Relaxed crystal structures

TiMn2AlC2 (P63/mmc), relaxed in r2SCAN:
{"group": "P6_3/mmc", "cell": {"a": 2.93, "c": 17.662}, "sites": [["Ti", "2a", 0, 0, 0], ["Mn", "4f", "1/3", "2/3", 0.1305], ["Al", "2b", 0, 0, 0.25], ["C", "4f", "1/3", "2/3", 0.5762]]}

Mn3C (Pnma), relaxed in r2SCAN:
{"group": "Pnma", "cell": {"a": 5.211, "b": 7.033, "c": 4.684}, "sites": [["Mn", "4c", 0.0439, 0.25, 0.8323], ["Mn", "8d", 0.1744, 0.0701, 0.3323], ["C", "4c", 0.8748, 0.25, 0.4337]]}

Mn2C (Pnnm), relaxed in r2SCAN:
{"group": "Pnnm", "cell": {"a": 4.713, "b": 4.606, "c": 2.92}, "sites": [["Mn", "4g", 0.6881, 0.2869, 0], ["C", "2a", 0, 0, 0]]}

Mn7Al2 (P42/mnm), relaxed in r2SCAN:
{"group": "P4_2/mnm", "cell": {"a": 8.12, "c": 3.849}, "sites": [["Al", "4f", 0.1719, 0.1719, 0], ["Mn", "4g", 0.1626, 0.8374, 0], ["Mn", "8i", 0.5053, 0.167, 0], ["Mn", "2b", 0, 0, 0.5]]}

Mn (Cmcm), relaxed in r2SCAN:
{"group": "Cmcm", "cell": {"a": 2.822, "b": 4.683, "c": 4.443}, "sites": [["Mn", "4c", 0, 0.1907, 0.25]]}

Mn9Al (Pmc21), relaxed in r2SCAN:
{"group": "Pmc2_1", "cell": {"a": 4.441, "b": 14.227, "c": 4.636}, "sites": [["Al", "2a", 0, 0.1509, 0.185], ["Mn", "2a", 0, 0.3498, 0.1845], ["Mn", "2a", 0, 0.5495, 0.1867], ["Mn", "2a", 0, 0.7485, 0.186], ["Mn", "2a", 0, 0.9525, 0.1871], ["Mn", "2b", 0.5, 0.1506, 0.8064], ["Mn", "2b", 0.5, 0.3526, 0.798], ["Mn", "2b", 0.5, 0.5501, 0.7989], ["Mn", "2b", 0.5, 0.7467, 0.8002], ["Mn", "2b", 0.5, 0.9496, 0.7992]]}

Mn3Al2 (P4132), relaxed in r2SCAN:
{"group": "P4_132", "cell": {"a": 6.638}, "sites": [["Al", "8c", 0.0576, 0.0576, 0.0576], ["Mn", "12d", 0.125, 0.1984, 0.4484]]}

Mn9Al (Pmc21), relaxed in r2SCAN:
{"group": "Pmc2_1", "cell": {"a": 4.433, "b": 13.807, "c": 4.763}, "sites": [["Al", "2a", 0, 0.9483, 0.186], ["Mn", "2a", 0, 0.1474, 0.18], ["Mn", "2a", 0, 0.3505, 0.1771], ["Mn", "2a", 0, 0.55, 0.1861], ["Mn", "2a", 0, 0.7514, 0.1661], ["Mn", "2b", 0.5, 0.1537, 0.8353], ["Mn", "2b", 0.5, 0.3514, 0.829], ["Mn", "2b", 0.5, 0.5529, 0.8176], ["Mn", "2b", 0.5, 0.7481, 0.8435], ["Mn", "2b", 0.5, 0.9464, 0.8345]]}

Mn3Al (P21), relaxed in r2SCAN:
{"group": "P2_1", "cell": {"a": 4.363, "b": 4.884, "c": 5.331, "beta": 94.88}, "sites": [["Mn", "2a", 0.0007, 0, 0.1105], ["Mn", "2a", 0.0112, 0.521, 0.3992], ["Mn", "2a", 0.4913, 0.216, 0.3647], ["Al", "2a", 0.4937, 0.1978, 0.8621]]}

Mn9Al (C2221), relaxed in r2SCAN:
{"group": "C222_1", "cell": {"a": 9.127, "b": 9.226, "c": 6.607}, "sites": [["Al", "4a", 0.9446, 0, 0], ["Mn", "4b", 0, 0.4481, 0.25], ["Mn", "8c", 0.6858, 0.8762, 0.937], ["Mn", "8c", 0.3764, 0.6848, 0.3128], ["Mn", "8c", 0.7889, 0.9093, 0.3295], ["Mn", "8c", 0.4112, 0.7876, 0.9225]]}

Mn9Al (P21), relaxed in r2SCAN:
{"group": "P2_1", "cell": {"a": 6.655, "b": 6.504, "c": 6.569, "beta": 89.85}, "sites": [["Al", "2a", 0.2062, 0.445, 0.8933], ["Mn", "2a", 0.6939, 0.0211, 0.6538], ["Mn", "2a", 0.0735, 0.0576, 0.818], ["Mn", "2a", 0.4314, 0.9325, 0.3158], ["Mn", "2a", 0.8127, 0.3023, 0.929], ["Mn", "2a", 0.6847, 0.6855, 0.4327], ["Mn", "2a", 0.1028, 0.195, 0.2096], ["Mn", "2a", 0.3506, 0.7732, 0.6913], ["Mn", "2a", 0.4497, 0.1165, 0.9639], ["Mn", "2a", 0.9618, 0.3704, 0.5524]]}

Mn4Al (P41212), relaxed in r2SCAN:
{"group": "P4_12_12", "cell": {"a": 6.424, "c": 6.624}, "sites": [["Al", "4a", 0.9455, 0.9455, 0], ["Mn", "8b", 0.8093, 0.5629, 0.9402], ["Mn", "8b", 0.883, 0.702, 0.3304]]}

Mn4Al (P21/m), relaxed in r2SCAN:
{"group": "P2_1/m", "cell": {"a": 7.073, "b": 4.425, "c": 4.841, "beta": 107}, "sites": [["Al", "2e", 0.8124, 0.25, 0.0637], ["Mn", "2e", 0.0141, 0.25, 0.6511], ["Mn", "2e", 0.2181, 0.25, 0.2591], ["Mn", "2e", 0.4091, 0.25, 0.8602], ["Mn", "2e", 0.6169, 0.25, 0.4731]]}

Mn4Al (P213), relaxed in r2SCAN:
{"group": "P2_13", "cell": {"a": 6.611}, "sites": [["Al", "4a", 0.6944, 0.6944, 0.6944], ["Mn", "4a", 0.0539, 0.0539, 0.0539], ["Mn", "12b", 0.1199, 0.1994, 0.444]]}
